Relaxed crystal structures

HfGe2O6 (Pbcn), relaxed in r2SCAN:
{"group": "Pbcn", "cell": {"a": 13.701, "b": 5.232, "c": 4.952}, "sites": [["Hf", "4c", 0, 0.217, 0.25], ["Ge", "8d", 0.1702, 0.3348, 0.8244], ["O", "8d", 0.0901, 0.4298, 0.5301], ["O", "8d", 0.0835, 0.0886, 0.9312], ["O", "8d", 0.2606, 0.1273, 0.6617]]}

HfGe3O8 (P2/c), relaxed in r2SCAN:
{"group": "P2/c", "cell": {"a": 9.491, "b": 5.318, "c": 5.063, "beta": 102.35}, "sites": [["Hf", "2e", 0, 0.1902, 0.25], ["Ge", "4g", 0.2511, 0.3515, 0.8972], ["Ge", "2f", 0.5, 0.1411, 0.25], ["O", "4g", 0.1405, 0.403, 0.5446], ["O", "4g", 0.1202, 0.1102, 0.9663], ["O", "4g", 0.3561, 0.3822, 0.2567], ["O", "4g", 0.3966, 0.1179, 0.892]]}

HfGe3O8 (P2/c), relaxed in r2SCAN:
{"group": "P2/c", "cell": {"a": 9.028, "b": 5.264, "c": 4.912, "beta": 94.29}, "sites": [["Hf", "2e", 0, 0.2171, 0.25], ["Ge", "4g", 0.2601, 0.3348, 0.7149], ["Ge", "2f", 0.5, 0.1553, 0.25], ["O", "4g", 0.1382, 0.4284, 0.9936], ["O", "4g", 0.127, 0.0918, 0.5878], ["O", "4g", 0.3903, 0.1161, 0.9078], ["O", "4g", 0.367, 0.3787, 0.3908]]}

HfGe3O8 (P-3m1), relaxed in PBEsol:
{"group": "P-3m1", "cell": {"a": 5.664, "c": 4.539}, "sites": [["Hf", "1a", 0, 0, 0], ["Ge", "3f", 0.5, 0, 0.5], ["O", "2d", "1/3", "2/3", 0.7118], ["O", "6i", 0.1727, 0.8273, 0.2708]]}

HfGe2O6 (P-31m), relaxed in PBEsol:
{"group": "P-31m", "cell": {"a": 4.873, "c": 4.538}, "sites": [["Hf", "1a", 0, 0, 0], ["Ge", "2d", "1/3", "2/3", 0.5], ["O", "6k", 0.3507, 0, 0.2704]]}

HfGe4O10 (C2/m), relaxed in PBEsol:
{"group": "C2/m", "cell": {"a": 4.909, "b": 14.186, "c": 4.586, "beta": 90.15}, "sites": [["Hf", "2a", 0, 0, 0], ["Ge", "4h", 0, 0.1967, 0.5], ["Ge", "4h", 0, 0.402, 0.5], ["O", "4i", 0.3509, 0, 0.271], ["O", "8j", 0.329, 0.1977, 0.2923], ["O", "8j", 0.3269, 0.3965, 0.2675]]}

HfGe4O10 (C2/m), relaxed in r2SCAN:
{"group": "C2/m", "cell": {"a": 4.904, "b": 14.167, "c": 4.579, "beta": 90.13}, "sites": [["Hf", "2a", 0, 0, 0], ["Ge", "4h", 0, 0.1967, 0.5], ["Ge", "4h", 0, 0.4021, 0.5], ["O", "4i", 0.3514, 0, 0.2719], ["O", "8j", 0.3291, 0.1978, 0.2941], ["O", "8j", 0.3268, 0.3964, 0.2687]]}

HfGe4O10 (Pbcn), relaxed in r2SCAN:
{"group": "Pbcn", "cell": {"a": 22.32, "b": 5.283, "c": 4.885}, "sites": [["Hf", "4c", 0, 0.217, 0.25], ["Ge", "8d", 0.105, 0.3338, 0.8185], ["Ge", "8d", 0.2019, 0.1555, 0.3152], ["O", "8d", 0.056, 0.4281, 0.5228], ["O", "8d", 0.0512, 0.0925, 0.9287], ["O", "8d", 0.1574, 0.1158, 0.6421], ["O", "8d", 0.1482, 0.3779, 0.1568], ["O", "8d", 0.2535, 0.3873, 0.4855]]}

HfGe4O10 (Pnnm), relaxed in r2SCAN:
{"group": "Pnnm", "cell": {"a": 4.845, "b": 4.435, "c": 13.769}, "sites": [["Hf", "2a", 0, 0, 0], ["Ge", "4e", 0, 0, 0.3982], ["Ge", "4f", 0, 0.5, 0.2116], ["O", "4g", 0.3546, 0.2664, 0], ["O", "8h", 0.8269, 0.2762, 0.1089], ["O", "8h", 0.328, 0.2632, 0.1989]]}

HfGe4O10 (Pbcn), relaxed in r2SCAN:
{"group": "Pbcn", "cell": {"a": 4.521, "b": 27.848, "c": 4.882}, "sites": [["Hf", "4c", 0, 0.4244, 0.25], ["Ge", "4c", 0, 0.0253, 0.25], ["Ge", "4c", 0, 0.126, 0.25], ["Ge", "4c", 0, 0.8234, 0.25], ["Ge", "4c", 0, 0.2327, 0.25], ["O", "8d", 0.2285, 0.0222, 0.9272], ["O", "8d", 0.2293, 0.0763, 0.3983], ["O", "8d", 0.2319, 0.1281, 0.9224], ["O", "8d", 0.2011, 0.1781, 0.4216], ["O", "8d", 0.2353, 0.2259, 0.9182]]}
